Relaxed structures: Im-3m Mo(110) on P42/nmc Zn3P2(001)

9 cells of Mo(110) on 1 of Zn3P2(001), with [1-1-1] along [100]; the film is strained by +3.7% and −2.3% in the plane and −0.6% along its normal. The learned potential PET-MAD placed the film on the substrate, for up to three pairs of terminations. DFT then relaxed up to 6 Å on each side of the interface, with the rest of the substrate held and the rest of the film rigid, and the same atoms of each slab alone.

The interface (Mo54P32Zn48), relaxed in r2SCAN+rVV10:
134
Lattice="7.9961 0 0 0 7.9961 0 0 0 50.4" pbc="T T F"
Zn 3.955 2.055 7.441
Zn 3.955 5.951 7.448
P 4.019 0.007 8.086
P 3.979 4.002 8.357
Zn 2.386 0.01 9.78
Zn 5.632 7.995 9.79
Zn 2.355 3.998 10.087
Zn 5.621 3.991 10.073
P 1.954 1.931 10.967
P 6.042 1.932 10.966
P 1.967 6.073 10.957
P 6.049 6.056 10.955
Zn 3.997 2.2 12.201
Zn -0.001 2.267 12.235
Zn 0.009 5.717 12.22
Zn 4.007 5.79 12.195
Zn 1.973 7.982 12.671
Zn 6.023 7.983 12.67
P 3.998 0 13.739
P 0 0 13.83
P 0 3.998 13.844
P 3.998 3.998 13.753
Zn 2.025 3.998 14.962
Zn 5.971 3.998 14.962
Zn 3.998 1.739 15.311
Zn 3.998 6.257 15.311
Zn 0 1.738 15.412
Zn 0 6.259 15.412
P 2.03 2.03 16.618
P 5.967 2.03 16.618
P 2.03 5.967 16.618
P 5.967 5.967 16.618
Zn 1.738 0 17.825
Zn 6.259 0 17.825
Zn 1.739 3.998 17.926
Zn 6.257 3.998 17.926
Zn 3.998 2.025 18.274
Zn 3.998 5.971 18.274
P 0 0 19.407
P 3.998 0 19.392
P 0 3.998 19.498
P 3.998 3.998 19.483
Zn 0 1.973 20.615
Zn 0 6.023 20.615
Zn 2.259 0 20.964
Zn 5.737 0 20.964
Zn 2.261 3.998 21.065
Zn 5.736 3.998 21.065
P 1.969 1.969 22.271
P 6.028 1.969 22.271
P 1.969 6.028 22.271
P 6.028 6.028 22.271
Zn 3.998 2.261 23.478
Zn 3.998 5.736 23.478
Zn 0 2.259 23.579
Zn 0 5.737 23.579
Zn 1.973 0 23.927
Zn 6.023 0 23.927
P 3.998 0 25.045
P 3.883 3.974 25.054
P 0.006 0.043 25.172
P 0.04 3.987 25.156
Zn 5.925 3.947 26.122
Zn 2.01 3.977 26.506
Zn 3.889 6.274 26.603
Zn 3.996 1.612 26.709
Zn 7.953 6.199 26.699
Zn 0.137 1.843 26.767
P 5.997 2.182 27.807
P 5.855 5.803 27.769
P 1.963 6.027 27.859
P 2.152 1.889 28.085
Zn 6.24 7.981 28.241
Zn 1.894 7.992 29.56
Zn 3.174 3.025 29.855
Zn 5.928 3.118 29.896
Zn 2.466 5.5 30.002
Zn 5.223 5.65 29.961
P 0.376 3.291 30.334
P 7.256 7.984 30.361
Mo 4.255 4.256 31.965
Mo 0.756 6.948 32.028
Mo 2.479 1.529 32.084
Mo 5.116 1.56 32.058
Mo 7.798 1.636 32.071
Mo 1.594 4.236 32.149
Mo 6.909 4.31 32.097
Mo 3.387 6.969 32.052
Mo 6.048 6.934 32.176
Mo 1.597 0.281 34.231
Mo 4.26 0.28 34.248
Mo 3.379 2.92 34.24
Mo 6.027 2.926 34.216
Mo 2.52 5.614 34.248
Mo 6.937 0.255 34.279
Mo 0.71 2.958 34.287
Mo 5.136 5.591 34.277
Mo 7.829 5.609 34.277
Mo 2.489 1.608 36.47
Mo 5.15 1.598 36.464
Mo 7.814 1.606 36.471
Mo 1.604 4.258 36.47
Mo 4.269 4.267 36.458
Mo 6.928 4.269 36.467
Mo 0.714 6.928 36.467
Mo 3.368 6.937 36.461
Mo 6.035 6.933 36.472
Mo 1.599 0.271 38.675
Mo 4.265 0.271 38.675
Mo 6.93 0.271 38.675
Mo 0.711 2.936 38.675
Mo 3.376 2.936 38.675
Mo 6.042 2.936 38.675
Mo 2.488 5.602 38.675
Mo 5.153 5.602 38.675
Mo 7.819 5.602 38.675
Mo 2.487 1.603 40.887
Mo 5.152 1.603 40.887
Mo 7.818 1.603 40.887
Mo 1.599 4.268 40.887
Mo 4.264 4.268 40.887
Mo 6.929 4.268 40.887
Mo 0.71 6.934 40.887
Mo 3.376 6.934 40.887
Mo 6.041 6.934 40.887
Mo 1.598 0.272 42.991
Mo 4.263 0.272 42.991
Mo 6.929 0.272 42.991
Mo 0.71 2.937 42.991
Mo 3.375 2.937 42.991
Mo 6.04 2.937 42.991
Mo 2.487 5.603 42.991
Mo 5.152 5.603 42.991
Mo 7.817 5.603 42.991

The strained slab of Im-3m Mo(110) alone (Mo54), relaxed in r2SCAN+rVV10:
54
Lattice="7.9961 0 0 0 7.9961 0 0 0 24" pbc="T T F"
Mo 2.481 1.601 6.569
Mo 5.147 1.601 6.569
Mo 7.812 1.601 6.569
Mo 1.593 4.266 6.569
Mo 4.258 4.266 6.569
Mo 6.924 4.266 6.569
Mo 0.704 6.932 6.569
Mo 3.37 6.932 6.569
Mo 6.035 6.932 6.569
Mo 1.592 0.269 8.664
Mo 4.258 0.269 8.664
Mo 6.923 0.269 8.664
Mo 0.704 2.934 8.664
Mo 3.369 2.934 8.664
Mo 6.035 2.934 8.664
Mo 2.481 5.6 8.664
Mo 5.146 5.6 8.664
Mo 7.811 5.6 8.664
Mo 2.481 1.601 10.886
Mo 5.146 1.601 10.886
Mo 7.812 1.601 10.886
Mo 1.593 4.267 10.886
Mo 4.258 4.267 10.886
Mo 6.923 4.267 10.886
Mo 0.704 6.932 10.886
Mo 3.37 6.932 10.886
Mo 6.035 6.932 10.886
Mo 1.593 0.269 13.098
Mo 4.258 0.269 13.098
Mo 6.924 0.269 13.098
Mo 0.704 2.934 13.098
Mo 3.37 2.934 13.098
Mo 6.035 2.934 13.098
Mo 2.481 5.599 13.098
Mo 5.147 5.599 13.098
Mo 7.812 5.599 13.098
Mo 2.481 1.6 15.31
Mo 5.146 1.6 15.31
Mo 7.811 1.6 15.31
Mo 1.592 4.266 15.31
Mo 4.258 4.266 15.31
Mo 6.923 4.266 15.31
Mo 0.704 6.931 15.31
Mo 3.369 6.931 15.31
Mo 6.034 6.931 15.31
Mo 1.592 0.269 17.415
Mo 4.257 0.269 17.415
Mo 6.922 0.269 17.415
Mo 0.703 2.935 17.415
Mo 3.369 2.935 17.415
Mo 6.034 2.935 17.415
Mo 2.48 5.6 17.415
Mo 5.146 5.6 17.415
Mo 7.811 5.6 17.415

The interface (Mo54P32Zn48), relaxed in r2SCAN+rVV10:
134
Lattice="7.9961 0 0 0 7.9961 0 0 0 48" pbc="T T F"
P 7.993 0.004 6.595
P 7.992 4 6.73
Zn 7.965 1.978 7.724
Zn 7.981 6.024 7.725
Zn 1.621 0.005 8.369
Zn 6.363 0.002 8.375
Zn 1.565 3.997 8.573
Zn 6.416 4 8.577
P 2.014 1.952 9.623
P 5.978 1.953 9.628
P 2.012 6.046 9.617
P 5.979 6.045 9.627
Zn 3.991 5.737 10.844
Zn 0.001 2.228 10.924
Zn 3.992 2.251 10.853
Zn 0.004 5.765 10.922
Zn 1.975 7.991 11.29
Zn 6.022 7.989 11.292
P 3.998 0 12.392
P 3.998 3.998 12.406
P 0 0 12.483
P 0 3.998 12.497
Zn 2.025 3.998 13.615
Zn 5.971 3.998 13.615
Zn 3.998 1.739 13.964
Zn 3.998 6.257 13.964
Zn 0 1.738 14.065
Zn 0 6.259 14.065
P 2.03 2.03 15.271
P 5.967 2.03 15.271
P 2.03 5.967 15.271
P 5.967 5.967 15.271
Zn 1.738 0 16.478
Zn 6.259 0 16.478
Zn 1.739 3.998 16.578
Zn 6.257 3.998 16.578
Zn 3.998 2.025 16.927
Zn 3.998 5.971 16.927
P 3.998 0 18.045
P 0 0 18.059
P 3.998 3.998 18.136
P 0 3.998 18.151
Zn 0 1.973 19.268
Zn 0 6.023 19.268
Zn 2.259 0 19.617
Zn 5.737 0 19.617
Zn 2.261 3.998 19.718
Zn 5.736 3.998 19.718
P 1.969 1.969 20.924
P 6.028 1.969 20.924
P 1.969 6.028 20.924
P 6.028 6.028 20.924
Zn 3.998 2.261 22.131
Zn 3.998 5.736 22.131
Zn 0 2.259 22.232
Zn 0 5.737 22.232
Zn 1.973 0 22.58
Zn 6.023 0 22.58
P 3.998 0 23.698
P 7.994 7.956 23.712
P 3.987 4.043 23.775
P 7.993 4.015 23.772
Zn 4.355 1.937 24.96
Zn 1.982 4.136 25.007
Zn 6.013 4.289 24.957
Zn 7.971 1.828 25.086
Zn 7.981 6.447 25.46
Zn 4.059 6.608 25.664
P 1.913 2.167 26.417
P 6.169 2.078 26.616
P 1.97 6.037 26.555
P 6.078 6.033 26.712
Zn 3.955 1.905 27.516
Zn 6.538 4.094 28.112
Zn 1.429 4.23 28.118
Zn 6.57 7.933 28.129
Zn 0.512 1.776 28.221
Zn 1.268 7.189 28.412
P 3.916 3.871 28.822
P 4.015 0.028 28.858
Mo 0.008 0.496 30.456
Mo 5.387 1.405 30.523
Mo 2.699 2.273 30.476
Mo 7.995 3.194 30.462
Mo 7.984 5.805 30.53
Mo 5.376 6.741 30.535
Mo 5.408 4.086 30.632
Mo 2.626 4.96 30.557
Mo 2.618 7.588 30.681
Mo 4.021 0.516 32.724
Mo 1.327 1.395 32.706
Mo 6.685 2.276 32.709
Mo 3.974 3.165 32.706
Mo 1.345 4.042 32.684
Mo 6.703 4.946 32.734
Mo 4.011 5.835 32.732
Mo 1.285 6.713 32.748
Mo 6.643 7.612 32.692
Mo 0.003 0.51 34.933
Mo 5.338 1.4 34.921
Mo 2.666 2.275 34.921
Mo 0.002 3.161 34.929
Mo 5.336 4.059 34.935
Mo 2.668 4.938 34.927
Mo 0.004 5.831 34.919
Mo 5.335 6.726 34.926
Mo 2.664 7.609 34.938
Mo 3.999 0.5 37.135
Mo 1.334 1.389 37.135
Mo 6.664 2.277 37.135
Mo 3.999 3.166 37.135
Mo 1.334 4.054 37.135
Mo 6.664 4.942 37.135
Mo 3.999 5.831 37.135
Mo 1.334 6.719 37.135
Mo 6.664 7.608 37.135
Mo 0 0.499 39.348
Mo 5.331 1.388 39.348
Mo 2.666 2.276 39.348
Mo 0 3.165 39.348
Mo 5.331 4.053 39.348
Mo 2.666 4.942 39.348
Mo 0 5.83 39.348
Mo 5.331 6.719 39.348
Mo 2.666 7.607 39.348
Mo 4 0.499 41.452
Mo 1.335 1.387 41.452
Mo 6.665 2.276 41.452
Mo 4 3.164 41.452
Mo 1.335 4.053 41.452
Mo 6.665 4.941 41.452
Mo 4 5.83 41.452
Mo 1.335 6.718 41.452
Mo 6.665 7.607 41.452
